Relaxed surfaces of Ge2GaSe2Al (R3m)

Miller indices refer to the conventional cell with roughly a = 3.9 Å, c = 33.5 Å. A slab's termination, or an adsorbate's site, needn't be the most stable one. Unless it was free, the lattice is the bulk crystal's, which may come from another functional.

A (0001) slab (1 Al, 1 Ga, 2 Ge and 2 Se atoms), relaxed in r2SCAN+rVV10 with the first 2 atoms held:
6
Lattice="3.8628 0 0 -1.9314 3.3453 0 0 0 21.8526" pbc="T T F"
Ge 1.931 1.115 10.477
Ge 0 2.23 11.36
Se 0 0 6.966
Al 1.931 1.115 8.035
Ga 0 2.23 13.779
Se 0 0 14.878

A (11-20) slab (6 Al, 6 Ga, 12 Ge and 12 Se atoms), relaxed in r2SCAN+rVV10:
36
Lattice="6.6905 0 0 2.2302 11.2036 0 0 0 23.5969" pbc="T T F"
Ge 6.401 5.962 6.337
Se 4.485 1.86 6.907
Se 4.473 9.535 7.002
Ge 1.79 5.181 7.268
Ga 6.419 8.227 7.299
Al 2.48 2.826 7.5
Ge 5.747 5.135 8.74
Al 5.597 2.671 8.834
Ge 3.429 6.08 8.858
Ga 3.409 8.52 8.86
Se 7.833 9.51 8.884
Se 1.109 1.533 9.005
Se 4.488 1.647 10.799
Ge 6.763 6.049 10.769
Al 2.249 2.664 10.891
Ge 2.32 5.125 10.85
Ga 6.751 8.467 10.853
Se 4.519 9.546 10.856
Al 5.594 2.664 12.706
Ge 5.665 5.125 12.746
Ga 3.405 8.467 12.744
Se 7.864 9.546 12.74
Se 1.142 1.647 12.798
Ge 3.418 6.049 12.828
Se 4.454 1.533 14.591
Ge 6.774 6.08 14.739
Ga 6.754 8.52 14.737
Se 4.488 9.51 14.713
Al 2.252 2.671 14.763
Ge 2.402 5.135 14.857
Al 5.826 2.826 16.097
Ge 5.135 5.181 16.329
Ga 3.074 8.227 16.298
Se 7.818 9.535 16.595
Se 1.14 1.86 16.69
Ge 3.056 5.962 17.26

A (0 1 -1 14) slab (6 Al, 6 Ga, 12 Ge and 12 Se atoms), relaxed in r2SCAN+rVV10 with the first 24 atoms held:
36
Lattice="3.8628 0 0 0 19.2154 0 0 0 28.1704" pbc="T T F"
Se 0 2.056 10.871
Al 1.931 3.58 11.082
Ge 0 7.725 11.12
Ge 1.931 9.146 11.187
Ga 0 13.273 11.2
Se 1.931 14.823 11.448
Se 1.931 18.554 12.821
Al 0 0.862 13.033
Ge 1.931 5.007 13.07
Ge 0 6.428 13.138
Ga 1.931 10.555 13.151
Se 0 12.105 13.398
Se 0 15.836 14.772
Ge 0 2.289 15.021
Al 1.931 17.36 14.983
Ge 1.931 3.71 15.088
Ga 0 7.837 15.101
Se 1.931 9.387 15.349
Se 1.931 13.118 16.722
Al 0 14.642 16.934
Ge 0 0.992 17.039
Ge 1.931 18.787 16.971
Ga 1.931 5.119 17.052
Se 0 6.669 17.299
Se 0 7.742 7.275
Al 1.931 9.051 8.118
Ge 0 12.37 8.833
Se 1.931 4.727 8.895
Al 0 6.222 9.212
Ge 1.931 11.019 9.463
Ga 0 2.533 18.913
Ge 1.931 17.322 19.005
Ge 0 15.932 19.063
Se 1.931 4.033 19.269
Ga 1.931 19.207 20.481
Se 0 1.356 21.168

A (10-11) slab (5 Al, 5 Ga, 10 Ge and 10 Se atoms), relaxed in r2SCAN+rVV10 with the first 15 atoms held:
30
Lattice="3.8628 0 0 -1.9314 11.259 0 0 0 30.3447" pbc="T T F"
Ge 0 5.569 11.496
Al 0 3.134 11.738
Se 1.931 10.063 12.169
Se 1.931 2.189 12.953
Ga 0 9.074 13.388
Ge 0 6.669 13.628
Ge 1.931 5.901 14.825
Al 1.931 3.466 15.067
Se 0 10.394 15.498
Se 0 2.521 16.282
Ga 1.931 9.405 16.717
Ge 1.931 7 16.956
Ge 0 6.232 18.154
Al 0 3.797 18.396
Se 1.931 10.726 18.827
Ge 0 7.414 6.948
Ge 1.931 6.047 7.687
Se 0 9.298 8.742
Al 1.931 3.928 8.778
Se 0 2.466 9.355
Ga 1.931 8.647 10.114
Ge 1.931 6.226 10.225
Se 1.931 2.995 19.649
Ga 0 9.664 19.938
Ge 0 7.29 20.284
Ge 1.931 6.597 21.606
Al 1.931 4.067 21.949
Se 0 10.398 22.399
Ga 1.931 8.823 22.568
Se 0 3.28 23.017
